Relaxed surfaces of SbZr6TlBa6O21 (R-3)

Miller indices refer to the conventional cell with roughly a = 15.6 Å, c = 7.3 Å. A slab's termination, or an adsorbate's site, needn't be the most stable one. Unless it was free, the lattice is the bulk crystal's, which may come from another functional.

A (21-31) slab (18 Ba, 63 O, 3 Sb, 3 Tl and 18 Zr atoms), relaxed in r2SCAN with the first 35 atoms held:
105
Lattice="9.3403 0 0 1.8475 13.1038 0 0 0 26.4047" pbc="T T F"
Sb 0 0 12.149
O 4.67 0 12.149
O 7.528 0.863 12.114
O 0.925 1.782 12.109
O 3.736 2.769 12.11
O 6.488 3.767 12.081
O 9.364 4.74 12.099
O 2.819 5.58 12.116
O 5.594 6.552 12.149
Zr 3.722 7.497 12.135
Zr 9.338 9.369 12.143
Zr 5.571 11.232 12.142
Zr 5.617 1.871 12.156
Zr 1.849 3.735 12.155
Zr 7.466 5.607 12.163
O 8.369 7.524 12.182
O 1.824 8.364 12.2
O 4.7 9.337 12.217
O 7.452 10.335 12.188
O 10.263 11.322 12.189
O 3.66 12.241 12.184
Ba 2.802 0.944 14.249
O 5.516 1.864 14.239
Tl 8.399 2.815 14.24
O 1.943 3.766 14.24
Ba 4.657 4.687 14.231
Ba 0.93 6.558 14.238
O 3.734 7.445 14.219
Ba 6.525 8.44 14.237
O 9.323 9.367 14.24
Ba 2.781 10.294 14.243
Ba 8.376 12.176 14.242
O 1.865 13.062 14.156
O 7.441 5.672 14.323
O 5.572 11.289 14.261
O 1.937 8.332 7.938
O 4.641 9.232 7.928
O 3.744 12.204 7.937
O 7.498 0.939 8.021
O 0.935 1.897 8.032
Zr 5.624 1.861 8.034
O 3.73 2.809 7.991
Zr 1.864 3.702 8.034
O 6.527 3.749 8.011
O 9.316 4.706 8.009
Zr 7.484 5.618 8.044
O 2.842 5.7 7.977
O 5.5 6.587 7.983
O 8.393 7.483 7.965
Zr 9.311 9.365 8.037
O 7.468 10.253 7.961
Zr 5.574 11.233 8.034
O 10.225 11.251 7.952
O 6.525 13.053 7.975
Sb 3.721 7.486 8.078
Zr 1.857 13.044 8.109
Ba 2.823 0.925 9.988
O 5.608 1.832 10.002
Ba 8.4 2.806 9.977
O 1.871 3.758 9.997
Ba 4.661 4.668 9.998
O 7.448 5.662 10.023
Ba 0.936 6.558 9.993
O 3.749 7.421 10.015
Ba 6.515 8.424 9.994
O 9.253 9.329 10.002
Tl 2.79 10.264 9.951
O 5.654 11.226 9.997
Ba 8.379 12.153 9.98
O 9.332 0.044 10.113
O 6.524 3.846 16.311
O 9.278 4.775 16.319
O 2.816 5.602 16.29
Sb 7.461 5.62 16.345
O 5.66 6.514 16.339
O 1.849 8.369 16.272
O 10.277 11.206 16.277
O 3.704 12.181 16.3
Zr 9.333 0 16.385
O 4.652 0.063 16.354
O 7.433 0.886 16.41
O 0.954 1.863 16.44
Zr 5.606 1.889 16.392
O 3.716 2.849 16.415
Zr 1.841 3.758 16.392
O 8.357 7.422 16.35
Zr 3.722 7.491 16.405
O 4.615 9.382 16.38
Zr 9.317 9.358 16.424
O 7.494 10.374 16.384
Zr 5.584 11.233 16.445
Ba 2.81 0.914 18.306
Ba 8.375 2.831 18.265
Ba 4.637 4.701 18.309
O 7.471 5.503 18.306
Ba 0.944 6.564 18.331
Ba 2.781 10.318 18.329
Ba 8.382 12.135 18.322
O 5.646 1.982 18.423
O 1.781 3.886 18.419
O 3.563 7.35 18.401
Tl 6.485 8.254 18.43
O 9.581 9.432 18.404
O 5.515 11.522 18.429
O 11.173 13.01 18.399

A (12-32) slab (24 Ba, 84 O, 4 Sb, 4 Tl and 24 Zr atoms), relaxed in r2SCAN with the first 52 atoms held:
140
Lattice="10.238 0 0 -3.4335 16.8845 0 0 0 27.4897" pbc="T T F"
O 0.048 8.79 11.637
Zr 1.681 0.356 11.697
Ba 5.103 8.788 11.708
O 0.907 2.274 11.959
O 5.944 2.27 12.014
Zr -0.03 4.132 12.128
O -1.782 12.644 12.09
Ba 3.39 12.59 12.136
O -0.874 6.04 12.341
O 4.245 6.04 12.341
Ba 1.667 16.374 12.545
Zr 8.52 7.947 12.554
O 6.839 16.32 12.592
O 2.546 9.809 12.668
O 7.583 9.805 12.723
Ba 3.387 3.291 12.974
O 8.442 3.289 13.045
Zr 6.809 11.724 12.985
O 5.912 13.628 13.234
O 0.855 13.696 13.165
Ba 1.676 7.069 13.403
O 6.815 7.051 13.351
Zr 5.081 15.533 13.391
O 2.576 0.505 13.574
O 7.614 0.594 13.668
Sb 6.805 2.425 13.821
Tl -0.031 10.867 13.821
O 5.088 10.867 13.821
O 5.995 4.255 13.974
O 0.795 4.344 14.069
Ba -1.738 14.664 14.239
Zr 5.095 6.201 14.251
O 3.361 14.683 14.291
O 4.263 8.106 14.408
O -0.918 8.038 14.477
O 5.167 1.56 14.598
Ba -0.016 1.558 14.668
Zr 3.366 10.01 14.658
O 2.593 11.929 14.92
O 7.63 11.925 14.974
O 3.337 5.414 15.051
Ba 8.509 5.36 15.097
Zr 1.656 13.787 15.088
O 0.811 15.694 15.301
O 5.93 15.694 15.301
Zr 3.401 0.717 15.515
Ba 6.786 9.144 15.506
O 7.665 2.579 15.629
O 1.72 9.09 15.552
O 2.464 2.575 15.683
Zr 1.69 4.494 15.945
Ba 5.073 12.946 15.935
Sb 10.022 0.229 7.896
O 9.52 2.147 7.891
Tl 3.269 8.024 8
O 8.437 8.468 8.091
O 3.867 1.71 8.326
O 7.795 5.647 8.299
Zr 8.325 3.759 8.543
Ba 1.622 12.102 8.547
O 6.756 12.245 8.598
O 2.237 5.749 8.703
O 5.157 16.109 8.731
Zr 6.901 7.594 8.794
Ba 0.003 16.056 8.887
O 5.873 9.456 9.027
Ba 1.813 3.107 9.097
O 0.921 9.6 9.088
O 3.999 13.227 9.051
O 6.76 2.992 9.281
Zr 5.201 11.378 9.254
O -0.623 13.235 9.34
Ba 0.002 6.962 9.438
O 0.932 0.213 9.514
O 5.037 6.722 9.535
Ba -1.664 10.549 9.611
O 5.837 0.016 9.688
Zr 3.505 15.175 9.672
Zr 4.991 2.026 9.851
O -0.827 4.077 10.123
O 3.308 10.592 10.09
O 4.118 3.89 10.314
Zr 3.375 5.837 10.35
Ba 6.965 14.179 10.269
O 1.741 14.293 10.301
O 7.61 7.63 10.649
O 2.54 7.854 10.694
Sb 1.7 9.657 10.869
O 3.441 1.099 10.951
Tl 8.389 1.27 10.984
O 0.921 11.519 11.088
O 5.808 11.655 11.141
Ba 6.667 4.999 11.35
Zr -0.041 13.387 11.253
O -0.909 15.33 11.348
O 1.659 4.993 11.39
O 4.236 15.197 11.478
O -0.106 12.96 15.947
O 5.944 6.599 16.167
O -1.729 16.71 16.224
Ba 3.49 16.851 16.211
O 0.818 6.415 16.286
Zr -0.035 8.314 16.376
O -1.019 10.22 16.54
O 4.337 10.217 16.534
O -0.128 3.764 16.701
Sb -1.759 12.107 16.78
O -2.554 13.939 16.899
O 2.421 13.941 17.158
O 9.449 0.957 17.303
Zr 6.842 15.922 17.306
Ba 3.2 7.466 17.434
O 8.472 7.456 17.388
O 4.254 0.588 17.534
O 6.861 11.258 17.614
Ba 1.632 11.07 17.686
Zr 8.509 2.814 17.75
Zr 6.694 6.597 17.946
O 4.964 15.1 17.942
O 2.371 4.639 18.031
O 7.667 4.824 17.995
Ba -0.237 14.854 18.083
O 0.597 8.594 18.267
Zr 4.975 10.364 18.427
O 6.827 1.691 18.469
O 6.181 8.62 18.547
O -0.771 12.133 18.483
Ba 1.492 1.844 18.566
Ba -0.06 5.594 18.752
Zr 3.489 14.23 18.761
O 4.106 12.323 18.88
O -2.27 16.191 18.871
O 3.408 9.519 19.034
Zr 5.28 0.834 19.147
Tl 4.242 4.158 19.058
O 4.998 6.024 19.051
Ba -1.637 9.682 19.083
O -0.615 3.137 19.297
O 2.253 15.739 19.551
O 4.061 2.295 19.933

A (10-11) slab (12 Ba, 42 O, 2 Sb, 2 Tl and 12 Zr atoms), relaxed in r2SCAN with the first 27 atoms held:
70
Lattice="9.3403 0 0 -3.7293 8.5635 0 0 0 28.5968" pbc="T T F"
Ba 4.663 3.042 12.005
O -1.787 7.331 12.028
O 0.023 1.069 12.518
Zr -1.887 5.296 12.469
O 2.804 5.269 12.567
Ba 0.928 7.539 12.925
O 7.454 3.239 12.98
O 2.819 1.232 13.342
Zr 7.466 1.193 13.378
O 5.542 5.472 13.463
Ba 0.917 3.448 13.843
O 3.711 7.661 13.907
O 5.594 1.41 14.298
O -0.941 5.692 14.298
Sb 3.729 5.692 14.298
O 3.747 3.722 14.689
Ba -2.799 7.935 14.754
O 1.917 5.911 15.134
Zr 3.722 1.627 15.218
O 8.369 1.587 15.255
O 0.004 8.144 15.616
Ba 6.531 3.844 15.672
O 4.654 6.114 16.03
O 1.824 1.75 16.079
Zr 0.006 6.087 16.127
O -0.095 4.052 16.569
Ba 2.796 8.341 16.591
Sb 5.428 8.362 7.965
O 7.457 4.261 8.139
O 5.645 6.492 8.396
Ba 2.677 2.428 8.541
O 7.464 0.252 8.783
O 5.332 2.341 8.935
Zr 5.717 4.433 8.883
O 0.979 4.326 8.977
Ba -0.833 6.396 9.199
O 0.914 0.518 9.446
O 3.726 4.51 9.712
Zr 5.662 0.452 9.791
Ba -0.828 2.746 10.119
O 1.682 7.001 10.079
O 3.653 0.601 10.377
Zr 1.933 4.967 10.564
O 6.497 4.701 10.689
O 1.884 2.818 11.106
Tl 4.67 7.04 11.198
O 6.415 0.934 11.515
O -0.05 5.088 11.529
Zr 1.862 0.805 11.579
O -1.869 6.315 16.906
O 4.714 1.818 17.038
Zr -0.002 2.06 17.054
O 5.604 8.535 17.486
O 7.42 1.987 17.889
Zr 5.66 6.464 17.993
O 0.812 6.636 18.018
Ba 2.722 0.262 18.33
O 5.77 4.399 18.355
O 0.755 2.398 19.039
Zr 5.667 2.459 18.973
O 3.769 6.755 18.976
Ba -1.168 4.726 19.517
Zr 1.952 6.904 19.561
O -2.609 6.991 19.56
O 5.593 0.267 19.663
O 3.746 2.267 19.9
Tl 2.318 3.629 19.977
Ba 8.428 0.668 20.096
O 6.946 2.734 20.439
O 1.351 5.284 20.708

A (40-41) slab (24 Ba, 84 O, 4 Sb, 4 Tl and 24 Zr atoms), relaxed in r2SCAN with the first 50 atoms held:
140
Lattice="13.2334 0 0 4.0087 12.6116 0 0 0 27.8824" pbc="T T F"
Zr 3.986 11.22 11.828
O 8.666 11.864 12.028
O 6.578 5.483 12.132
Ba 13.24 5.527 12.06
O 15.261 11.864 12.141
Zr 13.263 12.453 12.269
O 0.652 0.477 12.5
O 7.269 0.477 12.5
O 2.656 6.783 12.5
Tl 9.273 6.783 12.5
Zr 5.284 1.112 12.731
O 3.285 1.701 12.858
Ba 5.306 8.039 12.939
O 11.968 8.082 12.868
O 9.88 1.701 12.972
Zr 1.327 2.345 13.171
O 12.535 2.93 13.397
O 6.015 3.044 13.365
Ba 14.581 9.274 13.378
O 7.929 9.351 13.403
Zr 10.573 3.606 13.593
O 8.51 4.197 13.849
O 1.92 4.254 13.774
O 4.036 10.547 13.8
Ba 10.604 10.523 13.823
Sb 6.617 4.84 14.033
O 4.723 5.482 14.217
Ba 6.638 11.768 14.243
O 11.313 5.425 14.292
O 13.207 11.744 14.266
Zr 2.66 6.073 14.473
O 5.305 0.328 14.663
Ba 11.886 0.406 14.688
O 7.218 6.635 14.701
O 13.932 6.749 14.669
Zr 11.907 7.334 14.895
Ba 7.928 1.641 15.127
O 3.353 7.978 15.094
O 1.265 1.597 15.198
O 9.949 7.978 15.208
Zr 7.95 8.567 15.335
Tl 3.96 2.897 15.566
O 10.577 2.897 15.566
O 5.965 9.203 15.566
O 12.581 9.203 15.566
Zr 3.98 9.838 15.797
O 6.656 4.196 15.934
O 15.214 10.427 15.925
Ba 13.226 4.153 16.006
O 8.576 10.427 16.038
Sb 12.998 0.236 7.889
O 11.094 0.677 7.914
O 7.33 1.737 8.321
Ba 13.406 7.172 8.323
O 6.755 7.323 8.259
O 4.669 0.669 8.385
Zr 9.283 1.484 8.526
O 13.713 1.91 8.566
O 15.695 8.256 8.646
Ba 9.144 8.271 8.716
Zr 5.284 2.427 8.823
O 3.255 3.124 9.036
O 12.601 4.645 9.031
Ba 5.314 9.26 9.014
O 9.957 3.185 9.065
O 11.884 9.323 9.084
Zr 1.337 3.711 9.31
Tl 14.539 10.427 9.345
O 7.994 10.451 9.438
O 6.063 4.307 9.506
O 8.786 5.743 9.671
O 3.993 12.021 9.678
Zr 10.66 5.007 9.774
Ba 10.433 11.841 9.761
O 1.856 5.607 9.853
Zr 6.665 6.23 9.86
Ba 2.79 0.398 10.144
O 11.369 6.913 10.236
O 9.229 0.668 10.281
O 4.685 6.91 10.336
Zr 2.737 7.473 10.459
O 5.395 1.872 10.74
O 13.815 8.096 10.81
Ba 11.916 1.736 10.871
O 7.289 8.057 10.851
Sb 11.926 8.756 10.971
O 1.133 3.084 11.157
O 10.035 9.343 11.184
O 3.36 9.361 11.182
Ba 7.84 3.156 11.251
Zr 7.94 9.916 11.4
O 5.965 10.636 11.511
O 10.764 4.2 11.555
Ba 4.079 4.376 11.592
O 12.555 10.553 11.614
Zr 13.266 11.11 16.257
O 4.695 11.742 16.397
Ba 9.178 5.326 16.516
O 2.477 5.511 16.526
O 11.266 11.685 16.549
O 9.877 0.404 16.655
Zr 9.29 12.342 16.681
O 12.03 6.431 16.814
Ba 5.369 6.548 16.839
O 3.19 0.329 16.855
Sb 1.292 0.906 17.101
O 5.903 1.636 17.198
O 12.655 1.608 17.21
O 7.802 7.801 17.298
Ba 14.406 8.039 17.42
Zr 10.516 2.16 17.532
O 4.007 8.961 17.712
O 8.564 2.71 17.756
O 1.897 2.774 17.841
Zr 6.556 3.457 18.196
Ba 10.636 9.283 18.227
Zr 2.558 4.77 18.331
Ba 6.831 10.448 18.336
O 13.461 10.648 18.299
O 11.318 3.864 18.357
O 4.446 4.035 18.388
O 7.161 5.364 18.548
O 9.256 11.879 18.653
Zr 11.891 5.989 18.764
O 9.899 6.503 18.949
O 1.349 0.339 18.97
Ba 7.801 0.387 19.023
O 13.827 4.969 19.003
O 3.053 6.643 19.149
Zr 7.966 7.239 19.203
O 12.559 7.712 19.226
Tl 15.264 11.514 19.21
Ba 4.036 1.47 19.313
O 10.774 0.932 19.35
Zr 4.007 8.328 19.543
Ba 13.099 2.462 19.692
O 5.915 7.957 19.655
O 8.571 9 19.694
O 6.437 2.38 19.798
O 16.273 9.995 20.191

A (10-11) slab (24 Ba, 84 O, 4 Sb, 4 Tl and 24 Zr atoms), relaxed in r2SCAN with the first 52 atoms held:
140
Lattice="10.238 0 0 0 15.6252 0 0 0 28.5968" pbc="T T F"
Zr 1.715 5.591 12.019
Zr 6.834 13.404 12.019
O 4.229 1.682 12.056
O 9.348 9.495 12.056
O 0.01 4.46 12.417
O 5.129 12.272 12.417
Ba 5.109 4.457 12.473
Ba 10.228 12.269 12.473
O 5.979 7.27 12.83
O 0.86 15.083 12.83
Zr 8.528 3.331 12.928
O 0.778 7.246 12.88
Zr 3.409 11.144 12.928
O 5.897 15.059 12.88
Ba 1.704 2.233 13.392
O 6.77 2.3 13.37
Ba 6.823 10.046 13.392
O 1.651 10.113 13.37
Zr 5.124 1.11 13.849
O 2.516 4.946 13.833
O 7.697 5.035 13.795
Zr 0.005 8.922 13.849
O 2.578 12.848 13.795
O 7.635 12.759 13.833
O 3.402 0 14.298
Tl 8.521 0 14.298
Tl 3.402 7.813 14.298
O 8.521 7.813 14.298
Zr 6.8 6.703 14.748
Zr 1.681 14.515 14.748
O 4.227 2.777 14.802
O 9.408 2.867 14.763
O 9.346 10.59 14.802
O 4.289 10.679 14.763
O 5.153 5.512 15.227
Ba 10.219 5.58 15.205
O 0.034 13.325 15.227
Ba 5.1 13.392 15.205
O 0.907 0.566 15.717
Zr 3.395 4.481 15.669
O 6.026 8.379 15.717
Zr 8.514 12.294 15.669
O 5.944 0.542 15.766
O 0.825 8.355 15.766
Ba 6.814 3.356 16.124
Ba 1.695 11.168 16.124
O 1.675 3.353 16.18
O 6.794 11.165 16.18
O 7.695 6.13 16.541
O 2.576 13.943 16.541
Zr 10.208 2.222 16.578
Zr 5.089 10.034 16.578
O 6.365 14.267 7.298
Tl 1.434 0.356 7.984
O 2.255 2.816 8.532
Zr 9.954 6.853 8.466
Zr 4.945 14.474 8.497
O 7.735 2.895 8.595
O 2.34 10.488 8.59
O 7.426 10.931 8.568
O 3.417 13.188 8.619
O 8.512 5.682 8.705
Ba 8.342 13.414 8.691
Ba 3.544 5.597 9.014
Ba 4.946 10.718 9.248
O 4.381 0.63 9.255
O 9.462 8.425 9.306
Zr 1.745 12.14 9.335
O 9.534 0.528 9.366
Zr 6.888 4.373 9.383
O 4.175 8.178 9.428
Ba 10.176 3.148 9.668
O 5.039 3.539 9.675
O 10.09 11.376 9.709
O 0.988 6.203 9.762
Zr 3.375 2.252 10.054
Zr 8.397 10.219 10.07
O 6.033 13.996 10.106
O 0.913 14.025 10.213
O 5.926 6.161 10.272
Ba 6.921 1.101 10.518
O 1.699 1.078 10.742
O 6.747 8.921 10.718
Ba 1.754 8.997 10.663
O 2.572 3.992 11.071
O 7.659 3.981 11.142
Sb 5.12 7.815 11.081
O 2.497 11.717 11.119
Sb 0.03 15.588 11.079
O 7.734 11.748 11.237
O 3.452 6.664 11.54
O 8.592 14.542 11.459
Ba 3.398 14.529 11.62
Ba 8.425 6.835 11.663
O 9.431 1.657 11.922
O 4.264 9.432 11.937
O 2.493 6.156 16.675
O 7.659 14.006 16.66
Ba 3.498 0.977 16.933
Ba 8.525 8.908 16.977
O 8.471 1.148 17.057
O 3.331 8.896 17.137
O 4.19 11.69 17.36
O 4.265 3.832 17.455
O 9.352 3.821 17.525
Sb 1.656 7.85 17.517
O 9.426 11.721 17.478
Sb 6.803 15.623 17.516
O 10.224 6.734 17.855
Ba 10.17 14.441 17.934
O 5.177 14.517 17.878
Ba 5.002 6.712 18.079
O 5.997 1.652 18.325
O 0.773 9.412 18.384
Zr 8.548 5.56 18.543
O 5.891 9.442 18.491
Zr 3.527 13.218 18.527
O 0.697 1.609 18.834
O 6.885 4.273 18.922
Ba 1.748 4.665 18.928
O 1.833 12.062 18.887
Zr 5.036 3.44 19.214
O 2.39 7.284 19.231
O 7.748 15.259 19.169
O 7.543 7.183 19.342
Zr 10.178 11.298 19.262
Ba 6.978 12.719 19.349
O 2.461 15.013 19.291
Ba 8.379 2.216 19.583
O 3.412 2.131 19.892
Ba 3.581 10.024 19.906
O 4.189 4.917 20.001
O 8.506 10.25 19.978
O 4.498 12.507 20.029
O 9.584 12.95 20.007
Zr 1.969 0.96 20.13
O 9.669 4.997 20.065
Zr 6.979 8.964 20.099
Tl 0.252 7.457 20.613
O 5.558 9.17 21.299
